Relaxed structures: R-3m Bi3Se4(0001) on Fd-3m C(111)

1 cell of Bi3Se4(0001) on 3 of C(111), with [11-20] along [1-21]; the film is strained by +0.7% and +0.7% in the plane and −1.1% along its normal. The learned potential PET-MAD placed the film on the substrate, for up to three pairs of terminations. DFT then relaxed up to 6 Å on each side of the interface, with the rest of the substrate held and the rest of the film rigid, and the same atoms of each slab alone.

The interface (Bi3C42H3Se4), relaxed in r2SCAN+rVV10:
52
Lattice="0 4.3586 0 -3.7747 -2.1793 0 0 0 38.4" pbc="T T F"
H -3.773 0.726 6.543
H -1.257 0.726 6.543
H -2.515 2.905 6.543
C -3.774 0.726 7.644
C -1.258 0.726 7.644
C -2.516 2.905 7.644
C -3.774 -0.727 8.128
C -2.516 1.452 8.128
C -1.258 3.632 8.128
C -2.516 1.452 9.67
C 0 1.452 9.67
C -1.258 3.632 9.67
C -2.516 0 10.182
C -3.774 2.179 10.182
C -1.258 2.179 10.182
C -2.516 0 11.72
C 0 0 11.72
C -1.258 2.179 11.72
C -2.516 -1.453 12.233
C -1.258 0.726 12.233
C 0 2.906 12.233
C -2.516 -1.453 13.774
C -1.258 0.726 13.774
C 0 2.906 13.774
C -1.258 -0.726 14.288
C -2.516 1.453 14.288
C 0 1.453 14.288
C -1.258 -0.726 15.829
C -2.516 1.453 15.829
C 0 1.453 15.829
C -2.516 0 16.343
C 0 0 16.343
C -1.258 2.179 16.343
C -2.518 0 17.889
C 0 0.001 17.889
C -1.258 2.179 17.888
C -3.773 0.729 18.393
C -1.261 0.728 18.394
C -2.516 2.903 18.393
C -2.534 -1.457 19.973
C -3.762 0.714 19.974
C -1.254 0.744 19.976
C -3.772 -0.726 20.425
C -2.517 1.453 20.443
C -1.258 3.631 20.388
Se -1.26 3.623 22.356
Bi -2.52 1.443 22.976
Se -0.001 1.446 25.403
Bi -1.268 3.611 26.925
Se -2.526 1.433 28.54
Bi -0.005 1.437 30.501
Se -1.267 3.617 31.874

The slab of Fd-3m C(111) alone (C42H3), relaxed in r2SCAN+rVV10:
45
Lattice="0 4.3586 0 -3.7747 -2.1793 0 0 0 28" pbc="T T F"
H -3.773 0.726 7.023
H -1.257 0.726 7.023
H -2.515 2.905 7.023
C -3.774 0.726 8.123
C -1.258 0.726 8.123
C -2.516 2.905 8.123
C -3.774 -0.727 8.607
C -2.516 1.452 8.607
C -1.258 3.632 8.607
C -2.516 1.452 10.149
C 0 1.452 10.149
C -1.258 3.632 10.149
C -2.516 0 10.662
C -3.774 2.179 10.662
C -1.258 2.179 10.662
C -2.516 0 12.199
C 0 0 12.199
C -1.258 2.179 12.199
C -2.516 -1.453 12.713
C -1.258 0.726 12.713
C 0 2.906 12.713
C -2.516 -1.453 14.254
C -1.258 0.726 14.254
C 0 2.906 14.254
C -1.258 -0.726 14.768
C -2.516 1.453 14.768
C 0 1.453 14.768
C -1.258 -0.726 16.309
C -2.516 1.453 16.309
C 0 1.453 16.309
C -2.516 0 16.823
C 0 0 16.823
C -1.258 2.179 16.823
C -2.516 0.001 18.38
C -3.774 2.177 18.381
C -1.258 2.177 18.381
C -2.515 -1.452 18.867
C -3.774 0.723 18.861
C -1.256 0.724 18.86
C -3.751 0.719 20.551
C -1.235 0.72 20.551
C -2.492 2.897 20.551
C -3.75 -0.735 20.816
C -2.492 1.442 20.82
C -1.231 3.625 20.814

The strained slab of R-3m Bi3Se4(0001) alone (Bi3Se4), relaxed in r2SCAN+rVV10:
7
Lattice="0 4.3586 0 -3.7747 -2.1793 0 0 0 23.04" pbc="T T F"
Se -1.218 -0.66 6.62
Bi -2.527 1.431 7.989
Se -3.734 -0.659 9.926
Bi -1.257 3.632 11.518
Se -2.514 1.454 13.133
Bi -3.768 -0.722 15.093
Se -1.255 -0.721 16.467
